Relaxed structures: Mo0.25W0.75Te2 on SnS2

In the stack, the two sheets are strained by up to about 3% to share a cell.

The stack (Mo7S54Sn27Te56W21), relaxed in r2SCAN+rVV10:
165
Lattice="18.8725 0 0 -9.4363 16.3441 0 0 0 24.1938" pbc="T T F"
S 2.097 -0.001 6.989
S 8.388 -0.001 6.992
S 14.679 0 6.989
S -1.049 1.816 6.988
S 5.243 1.815 6.991
S 11.534 1.817 6.992
S 2.096 3.63 6.989
S 8.388 3.632 6.992
S 14.678 3.633 6.99
S -1.048 5.449 6.989
S 5.243 5.446 6.992
S 11.532 5.448 6.992
S -4.193 7.265 6.992
S 2.095 7.264 6.992
S 8.389 7.263 6.993
S -1.047 9.082 6.991
S 5.241 9.08 6.993
S 11.532 9.081 6.993
S -4.192 10.898 6.992
S 2.094 10.897 6.991
S 8.387 10.896 6.992
S -7.34 12.714 6.99
S -1.048 12.71 6.991
S 5.24 12.712 6.991
S -4.193 14.527 6.991
S 2.097 14.526 6.992
S 8.387 14.528 6.989
Sn 0 0 8.46
Sn 6.291 -0.001 8.466
Sn 12.582 -0.001 8.465
Sn 3.146 1.816 8.463
Sn 9.436 1.816 8.467
Sn 15.726 1.816 8.461
Sn 0 3.633 8.461
Sn 6.291 3.631 8.467
Sn 12.582 3.632 8.466
Sn -3.145 5.449 8.464
Sn 3.145 5.447 8.464
Sn 9.436 5.448 8.469
Sn -0.001 7.265 8.465
Sn 6.291 7.263 8.468
Sn 12.581 7.264 8.467
Sn -3.144 9.082 8.466
Sn 3.143 9.081 8.467
Sn 9.436 9.08 8.468
Sn -6.291 10.898 8.466
Sn -0.001 10.897 8.468
Sn 6.29 10.896 8.467
Sn -3.145 12.713 8.468
Sn 3.144 12.711 8.467
Sn 9.436 12.712 8.465
Sn -6.29 14.528 8.464
Sn 0 14.526 8.467
Sn 6.289 14.527 8.463
S 10.481 0.004 9.947
S 16.771 0.004 9.936
S 1.049 1.812 9.935
S 7.338 1.813 9.947
S 13.628 1.822 9.94
S -2.093 3.635 9.936
S 4.195 3.627 9.941
S 10.483 3.636 9.947
S 1.056 5.446 9.939
S 7.341 5.447 9.948
S 13.633 5.453 9.944
S -2.091 7.265 9.944
S 4.198 7.263 9.945
S 10.485 7.264 9.948
S -5.24 9.079 9.946
S 1.054 9.081 9.948
S 7.338 9.08 9.947
S 4.194 10.898 9.948
S 10.482 10.894 9.944
S -5.246 12.706 9.945
S 7.334 12.714 9.942
S -2.099 14.526 9.949
S 4.19 14.535 9.943
S 10.479 14.524 9.939
S -5.246 16.336 9.941
S -2.094 10.894 9.95
S 1.047 12.714 9.95
Te 13.791 0.944 13.608
Te 4.355 0.953 13.611
Te 0.983 2.117 13.614
Te 10.421 2.113 13.602
Te 7.049 3.286 13.602
Te 16.484 3.28 13.617
Te 13.114 4.445 13.606
Te 3.678 4.455 13.607
Te 0.304 5.62 13.61
Te 9.746 5.617 13.605
Te -3.063 6.784 13.605
Te 6.375 6.786 13.601
Te 3.002 7.954 13.607
Te 12.441 7.952 13.602
Te -0.368 9.119 13.602
Te 9.075 9.121 13.601
Te -3.735 10.288 13.605
Te 5.702 10.288 13.602
Te 2.332 11.454 13.6
Te 11.771 11.456 13.603
Te -1.039 12.624 13.599
Te 8.403 12.622 13.61
Te -4.405 13.793 13.602
Te 5.031 13.785 13.605
Te -7.775 14.961 13.61
Te 1.659 14.954 13.605
Te -1.711 16.125 13.6
Te 7.728 16.123 13.613
Mo 0.311 0.17 15.4
W 9.744 0.174 15.394
W 6.384 1.34 15.395
W 15.811 1.33 15.4
W 3.004 2.512 15.398
Mo 12.442 2.503 15.396
W -0.359 3.674 15.399
W 9.072 3.667 15.394
Mo 5.702 4.841 15.395
W 15.133 4.844 15.398
W 2.329 6.003 15.397
W 11.773 6.007 15.394
Mo -1.041 7.175 15.397
W 8.395 7.18 15.394
W -4.411 8.337 15.395
W 5.034 8.343 15.394
W 1.653 9.514 15.394
Mo 11.094 9.509 15.394
W -1.707 10.678 15.394
W 7.724 10.671 15.395
Mo 4.354 11.843 15.395
W -5.085 11.85 15.394
W 0.983 13.006 15.394
W 10.429 13.013 15.396
Mo -2.385 14.18 15.394
W 7.049 14.182 15.398
W -5.755 15.343 15.397
W 3.687 15.345 15.396
Te 4.355 0.949 17.182
Te 13.79 0.949 17.186
Te 0.984 2.115 17.187
Te 10.422 2.116 17.186
Te 7.05 3.285 17.185
Te 16.486 3.284 17.183
Te 13.116 4.45 17.186
Te 3.682 4.452 17.187
Te 0.309 5.62 17.187
Te 9.747 5.618 17.181
Te -3.059 6.786 17.186
Te 6.376 6.785 17.185
Te 3.006 7.954 17.181
Te 12.442 7.954 17.185
Te -0.364 9.12 17.185
Te 9.074 9.121 17.185
Te -3.734 10.288 17.181
Te 5.702 10.289 17.185
Te 2.333 11.456 17.185
Te 11.769 11.454 17.185
Te -1.039 12.624 17.184
Te 8.399 12.623 17.182
Te -4.406 13.791 17.186
Te 5.028 13.789 17.186
Te -7.778 14.959 17.186
Te 1.658 14.958 17.181
Te -1.712 16.124 17.185
Te 7.726 16.125 17.188
